Relaxed structures from a DFT study of an O vacancy near the interface of monoclinic HfO2(001) on amorphous SiO2

They can include metastable forms and reference structures, such as a clean host or a free molecule. Learned potentials proposed many of the starting structures, and made any amorphous part.

A periodic cell (Hf100O355Si78, charge -2), relaxed in HSE06:
533
Lattice="11.5873 11.5557 0 -11.3424 11.5557 0 0 0 26.6217" pbc="T T T"
O -0.967 1.835 0.112
O 0.53 4.085 0.065
O 2.886 8.653 0.115
O -3.528 8.825 0.106
O 7.926 8.841 0.095
O -8.014 11.334 0.081
O 3.444 11.327 0.105
O -0.855 13.393 0.119
O 0.616 15.644 0.058
O 2.996 20.2 0.089
O 1.204 6.737 0.233
O 1.285 18.297 0.199
O -5.18 15.717 0.314
O 6.286 15.704 0.316
O -1.829 5.294 0.526
O 0.588 9.309 0.534
O -8.557 13.863 0.514
O 2.891 13.857 0.521
O -1.766 16.872 0.477
O 0.705 20.863 0.5
O -3.898 11.819 0.626
O 7.578 11.811 0.633
O 5.469 7.017 0.745
Hf -5.785 11.409 0.678
Hf 5.687 11.408 0.688
O -6.024 7.016 0.767
Hf 3.561 6.782 0.931
Hf -1.47 9.012 0.986
Hf 3.655 18.339 0.963
Hf -1.351 20.57 0.959
Hf 0.786 2.233 1.227
Hf 0.897 13.789 1.23
Hf -3.702 4.483 1.256
Hf -3.586 16.041 1.265
Hf -2.225 12.339 1.417
Hf 9.25 12.344 1.413
Hf 4.853 14.75 1.403
Hf -6.617 14.752 1.387
Hf -9.06 10.103 1.547
Hf 0.135 5.584 1.598
Hf 2.409 10.101 1.575
Hf 0.235 17.15 1.573
Hf -4.649 7.988 1.677
Hf 6.822 7.996 1.679
O 3.618 4.912 1.757
O -10.146 11.872 1.777
O 1.314 11.872 1.786
O -3.034 14.237 1.819
O 8.438 14.238 1.82
O 3.739 16.455 1.761
O -5.613 9.729 1.881
O 5.848 9.729 1.888
O -0.834 7.349 2.009
O -0.728 18.908 1.99
O -1.337 10.686 2.414
O 10.129 10.687 2.396
O -5.878 13.007 2.351
O 5.595 13.002 2.372
O -3.722 6.164 2.464
O 1.026 15.337 2.541
O -3.602 17.725 2.471
O 0.912 3.771 2.552
O 3.286 8.347 2.581
O -8.182 8.359 2.563
O -0.64 1.742 2.741
O -2.849 8.663 2.715
O 8.615 8.67 2.714
O -0.524 13.301 2.742
O 1.666 6.26 2.847
O -7.607 10.965 2.769
O 3.861 10.96 2.795
O -5.045 15.573 2.833
O 6.427 15.569 2.83
O 1.796 17.827 2.802
O -1.138 5.112 3.232
O -7.797 14.412 3.222
O 3.67 14.41 3.234
O -1.029 16.67 3.207
O 1.256 9.739 3.289
O -3.199 12.112 3.29
O 8.273 12.113 3.291
O 1.373 21.294 3.262
O -5.575 7.581 3.492
O 5.885 7.578 3.489
Hf 2.626 4.619 3.708
Hf -1.968 6.967 3.714
Hf -6.627 9.351 3.742
Hf -11.124 11.557 3.658
Hf 0.337 11.559 3.664
Hf -4.193 13.849 3.694
Hf 7.274 13.845 3.699
Hf 2.74 16.174 3.693
Hf -1.853 18.526 3.71
Hf 4.839 9.344 3.758
Hf -7.37 12.612 4.028
Hf 4.1 12.609 4.043
Hf 1.779 7.926 4.147
Hf -2.795 10.295 4.105
Hf 8.67 10.298 4.105
Hf 1.893 19.487 4.128
Hf -0.598 3.35 4.168
Hf -5.147 5.686 4.179
Hf -0.484 14.912 4.159
Hf -5.025 17.244 4.186
O -4.809 10.033 4.445
O -9.402 12.346 4.407
O 2.065 12.347 4.409
O -2.601 3.037 4.508
O 4.326 5.381 4.492
O 6.66 10.024 4.461
O -2.486 14.605 4.499
O 4.445 16.944 4.472
O -0.233 7.557 4.564
O -0.115 19.112 4.555
O -0.913 10.554 5.049
O 10.552 10.554 5.044
O -5.479 12.872 5.024
O 5.993 12.871 5.04
O 1.317 3.637 5.109
O -3.242 5.928 5.113
O -7.818 8.251 5.15
O 1.433 15.194 5.098
O -3.121 17.49 5.116
O 3.656 8.248 5.172
O -0.302 1.465 5.338
O -7.086 10.724 5.332
O -0.184 13.026 5.327
O 2.081 6.075 5.431
O -2.505 8.382 5.36
O 4.39 10.719 5.357
O -4.731 15.335 5.388
O 6.736 15.331 5.386
O 2.194 17.634 5.401
O -2.383 19.94 5.37
O 1.374 8.957 5.933
O -3.179 11.285 5.924
O 8.289 11.288 5.928
O -7.739 13.605 5.898
O 3.726 13.597 5.905
O -0.839 15.944 5.95
O 1.489 20.527 5.907
O -0.955 4.373 5.963
O -5.504 6.582 6.044
O 5.964 6.592 6.053
Hf 1.603 1.736 6.294
Hf -0.604 8.61 6.345
Hf 6.292 10.95 6.309
Hf -5.181 10.96 6.288
Hf 1.721 13.291 6.285
Hf -0.484 20.176 6.343
Hf -2.974 4.048 6.353
Hf 3.938 6.352 6.399
Hf -2.858 15.615 6.354
Hf 4.056 17.907 6.374
Hf -8.351 9.654 6.741
Hf -1.433 11.973 6.713
Hf 10.038 11.967 6.722
Hf -6.018 14.309 6.726
Hf 5.452 14.3 6.726
Hf 0.788 5.055 6.81
Hf -3.755 7.339 6.788
Hf 3.12 9.646 6.763
Hf 0.903 16.623 6.791
Hf -3.637 18.901 6.805
O -9.318 11.442 7.033
O 2.15 11.438 7.03
O -4.75 9.111 7.073
O 6.721 9.117 7.111
O -2.38 13.784 7.101
O 9.095 13.78 7.126
O 4.498 16.083 7.134
O 4.389 4.538 7.164
O -0.137 6.845 7.23
O -0.012 18.417 7.231
O -0.574 10.269 7.636
O -5.127 12.604 7.637
O -0.452 21.824 7.644
O 1.67 3.34 7.725
O 6.338 12.593 7.661
O 1.784 14.908 7.706
O -2.884 5.645 7.758
O 4.017 7.946 7.783
O -7.456 7.954 7.751
O -2.761 17.21 7.767
O 0.115 1.279 7.945
O -6.668 10.516 7.905
O 4.795 10.507 7.943
O 0.24 12.845 7.926
O -2.099 8.179 8.008
O -4.314 15.182 7.994
O 7.153 15.168 7.991
O 2.585 17.465 8.032
O -1.979 19.744 8.031
O 2.465 5.903 8.061
O 2.037 9.3 8.522
O -2.489 11.643 8.511
O 8.961 11.627 8.52
O -7.045 13.988 8.541
O 4.418 13.982 8.539
O 2.144 20.853 8.498
O -0.289 4.697 8.622
O -0.168 16.272 8.605
O -4.785 7.023 8.665
O 6.672 7.028 8.687
Hf -5.785 8.798 8.918
Hf -10.356 11.114 8.883
Hf 1.107 11.115 8.868
Hf -3.418 13.432 8.898
Hf 8.044 13.416 8.907
Hf 3.346 4.204 9.008
Hf 5.672 8.797 8.969
Hf 3.463 15.76 8.977
Hf -1.22 6.503 9.072
Hf -1.101 18.069 9.073
Hf -2.057 9.818 9.344
Hf -6.623 12.149 9.284
Hf 4.834 12.144 9.301
Hf 0.185 2.884 9.394
Hf -4.351 5.197 9.441
Hf 9.392 9.821 9.376
Hf 0.306 14.454 9.366
Hf 2.506 7.546 9.491
Hf -4.244 16.759 9.466
Hf 2.626 19.109 9.458
O -4.054 9.532 9.681
O 7.402 9.535 9.729
O -8.618 11.817 9.652
O 2.842 11.818 9.658
O -1.685 14.044 9.803
O -1.811 2.419 9.851
O 0.545 7.095 9.91
O -6.235 16.419 9.914
O 5.227 16.438 9.86
O 0.666 18.646 9.929
O -0.176 10.13 10.179
O -4.739 12.408 10.219
O -0.065 21.686 10.205
O 2.055 3.162 10.328
O 6.724 12.387 10.258
O 2.171 14.738 10.303
O -2.48 5.34 10.365
O -7.015 7.726 10.369
O 4.44 7.733 10.425
O -2.373 16.962 10.393
O 0.488 0.983 10.543
O -6.31 10.22 10.463
O 5.148 10.22 10.531
O 0.603 12.55 10.514
O -3.974 14.85 10.527
O 7.472 14.829 10.527
O 2.97 17.165 10.64
O 2.86 5.582 10.672
O -1.753 7.896 10.697
O -1.628 19.485 10.722
O 2.117 8.811 11.129
O -2.459 10.917 11.098
O 8.99 10.936 11.148
O -6.992 13.151 11.077
O 4.454 13.172 11.073
O 2.259 20.372 11.095
O -0.058 15.444 11.231
O -0.184 3.821 11.255
O -4.736 6.095 11.494
Hf -8.991 12.77 11.546
Hf 2.444 12.761 11.533
O -4.626 17.662 11.539
Hf -2.218 3.604 11.575
Hf -4.377 10.448 11.556
Hf 7.07 10.452 11.614
Hf -2.097 15.17 11.573
Hf 4.845 17.479 11.63
Hf 4.704 5.883 11.713
Hf 0.111 8.205 11.724
Hf 0.267 19.806 11.719
Hf -0.672 11.496 11.806
Hf 10.784 11.525 11.84
Hf 6.266 13.745 11.8
Hf -5.193 13.759 11.809
Hf 3.86 9.439 11.932
Hf -7.569 9.474 11.883
Hf 1.699 16.153 12.04
Hf 1.616 4.537 12.104
O -3.93 8.746 12.341
O -8.442 11.118 12.318
O 3.044 11.134 12.323
Hf -3.073 7.011 12.43
O 7.528 8.748 12.364
Hf -2.917 18.576 12.378
O 5.143 15.4 12.496
O 1.446 6.821 12.561
O -1.661 13.232 12.618
O -6.307 15.394 12.573
O 1.611 18.453 12.617
O -0.456 9.801 12.685
O -0.287 21.389 12.722
O -4.06 12.217 12.756
O 9.771 13.187 12.799
O 2.678 14.45 12.845
O 2.655 2.831 12.894
O 7.341 12.216 12.88
O -7.412 7.703 12.97
O 3.964 7.695 13.048
O -5.991 10.493 12.998
O -3.665 14.61 13.027
O 7.748 14.61 13.038
O -2.129 4.927 13.052
O 5.468 10.497 13.104
O -10.619 12.222 13.129
O 0.838 12.234 13.103
O -1.98 16.51 13.062
O -1.009 7.044 13.178
O -0.837 18.625 13.157
O 3.26 5.396 13.329
O 3.432 16.961 13.279
Si 4.133 14.643 13.548
O 0.43 4.728 13.615
O -6.343 13.109 13.64
O 4.899 13.134 13.612
Si -3.007 13.225 13.554
Si 8.383 13.249 13.646
O 0.6 16.33 13.643
Si 2.885 18.463 13.606
Si 2.652 6.888 13.651
Si -7.239 14.571 13.69
Si -0.897 5.547 13.924
Si -0.749 17.14 13.923
O 1.57 9.912 14.267
Si -6.038 11.54 14.253
Si 5.15 11.585 14.263
O 1.823 21.416 14.262
O -3.485 6.819 14.36
O -3.226 18.507 14.354
Si -10.535 11.321 14.461
Si 0.818 11.365 14.476
O 2.099 7.497 15.036
O -0.687 11.172 15.036
O 3.94 11.008 15.112
O 10.908 11.045 15.096
O -2.905 13.06 15.125
O 4.026 15.077 15.052
O 2.538 19.029 15.085
O -7.286 11.15 15.16
O -4.747 11.344 15.151
O -7.327 14.906 15.203
O 8.332 13.231 15.268
O 6.269 11.813 15.393
O -1.106 5.313 15.501
Si 1.391 8.888 15.54
O -2.548 8.955 15.476
O -0.922 16.948 15.521
O -9.666 12.042 15.628
Si 1.886 20.444 15.568
O -2.225 20.632 15.553
O 1.685 12.064 15.676
Si -3.263 7.557 15.777
Si -3.069 19.241 15.763
O -0.14 8.867 15.924
Si -1.458 10.055 16.046
Si -3.378 11.699 16.023
Si -0.874 21.351 16.044
O 0.357 20.282 16.05
Si 2.81 4.154 16.181
Si 7.023 12.951 16.237
Si 2.858 11.116 16.298
Si -8.399 11.27 16.299
O 6.814 7.961 16.363
O 6.129 14.303 16.428
O 3.857 5.508 16.455
O -4.719 7.747 16.452
Si 4.728 15.13 16.491
O 2.316 9.637 16.68
O -8.845 9.727 16.665
O 4.886 16.7 16.804
Si -1.196 5.78 17.043
O -2.463 6.774 16.979
O -2.337 18.415 16.978
Si -1.1 17.388 17.062
O 0.199 6.469 17.48
O 10.25 10.364 17.525
O -4.066 12.177 17.479
O 3.653 14.5 17.502
O 3.172 3.247 17.591
O 4.55 7.867 17.57
O 3.499 11.856 17.579
O -7.881 12.098 17.556
O 0.242 18.133 17.568
O -6.914 7.683 17.692
Si 6.072 8.379 17.721
O -1.254 10.152 17.689
O 7.342 12.369 17.709
Si 4.023 6.328 17.791
Si -5.387 8.258 17.806
O 6.31 9.964 17.836
O -5.147 9.829 17.914
Si 4.288 17.686 17.945
O 2.704 17.538 18.099
O -1.449 4.63 18.205
O -1.31 16.21 18.193
Si 3.174 13.233 18.364
Si -8.366 13.444 18.354
O 2.64 6.407 18.608
Si -4.483 11.124 18.639
O 1.422 1.579 18.727
Si 7.022 11.107 18.709
O 1.604 13.289 18.695
O 5.119 5.634 18.786
Si 1.075 6.455 18.837
Si 1.3 17.946 18.761
O 6.644 7.726 19.108
Si 10.035 10.584 19.096
O -4.828 7.621 19.205
Si -1.521 10.671 19.168
O 5.018 17.188 19.297
O 8.437 10.668 19.373
O -0.685 12.045 19.374
O -3.114 10.804 19.467
O 0.764 7.809 19.617
O 10.771 11.93 19.554
O 1.461 19.302 19.605
Si -0.778 4.366 19.682
O 0.595 5.206 19.747
O -5.651 11.548 19.663
O 4.07 13.286 19.694
O -7.477 13.482 19.708
Si -0.641 15.956 19.677
O 0.747 16.788 19.737
Si 6.086 6.381 19.819
Si 0.475 13.046 19.834
Si 0.335 1.449 19.893
O 5.942 11.411 19.869
O -0.619 20.919 19.919
O -0.463 2.833 20.03
O -0.291 14.44 20.045
Si -5.372 6.382 20.069
O -4.025 16.989 20.224
O -4.164 5.365 20.335
O -0.922 9.663 20.29
O -9.682 10.153 20.442
O 1.734 10.078 20.494
Si 0.839 20.486 20.483
Si 0.51 9 20.607
Si -6.6 12.46 20.576
Si 4.903 12.332 20.68
O -1.725 4.841 20.914
O -1.602 16.449 20.88
O 5.263 6.709 21.2
O 1.263 12.532 21.18
O -10.224 12.559 21.266
Si -3.18 4.97 21.548
O -6.021 6.801 21.505
O 3.757 11.515 21.523
O -7.692 11.605 21.47
O -5.521 13.271 21.465
Si -3.08 16.607 21.467
Si 2.15 11.216 21.575
Si -9.28 11.263 21.566
O 5.894 13.251 21.553
O -6.2 15.713 21.952
O 5.326 15.734 22.035
O 0.678 20.039 22.04
O 0.503 8.47 22.142
O -3.651 15.208 22.114
O 7.848 15.107 22.168
Si -5.133 14.559 22.325
Si 4.953 5.696 22.414
Si 6.345 14.53 22.397
Si 5.14 17.245 22.594
O -3.085 17.828 22.562
O -3.212 6.159 22.676
O -9.708 10.594 23.011
O 1.697 10.624 23.043
O 3.5 5.83 23.062
O 3.646 17.373 23.129
Si 0.891 20.894 23.393
Si 0.747 9.347 23.463
O -5.381 17.495 23.662
O -5.485 5.841 23.885
O -5.295 14.027 23.862
O 6.176 14.011 23.931
Si -3.974 18.217 23.872
O -0.541 21.386 23.944
Si -4.081 6.598 23.984
O -0.672 9.823 24.042
O -4.346 8.164 24.248
O 7.098 8.212 24.213
O 10.259 12.264 24.337
O -0.228 2.992 24.429
O 1.726 4.666 24.387
O -1.238 12.263 24.357
O -0.128 14.539 24.426
O 1.822 16.206 24.382
Si 3.235 5.19 24.532
O -3.19 10.408 24.511
O 8.294 10.419 24.491
O 1.361 8.419 24.631
O -7.822 13.014 24.582
O 3.643 12.982 24.605
Si 3.326 16.716 24.58
O 1.462 19.962 24.586
O -0.636 17.062 24.743
O -0.737 5.506 24.77
Si -1.673 10.775 24.836
Si 9.821 10.768 24.796
Si -6.531 14 24.877
Si 4.92 13.978 24.919
O -7.172 15.471 24.91
O 4.256 15.437 24.953
Si 0.344 4.36 25.076
Si 0.433 15.913 25.068
Si -0.368 1.618 25.214
Si -0.263 13.17 25.221
O -3.211 17.603 25.169
O -3.308 6.027 25.292
Si -4.196 9.403 25.296
Si 7.273 9.429 25.28
O 3.466 6.238 25.683
O -5.524 10.188 25.72
O 5.949 10.222 25.708
O -10.21 12.642 25.682
O 1.24 12.635 25.684
Si -1.7 17.777 25.723
O 3.551 17.763 25.728
Si -1.775 6.209 25.78
O -1.316 7.712 26.026
Si 2.875 12.649 25.995
Si -8.572 12.666 25.976
O -1.229 19.276 25.989
Si 1.389 8.221 26.222
Si 1.502 19.773 26.183
O 9.975 10.762 26.414
O -6.133 13.396 26.352
O 5.323 13.381 26.39
O -1.514 10.775 26.454
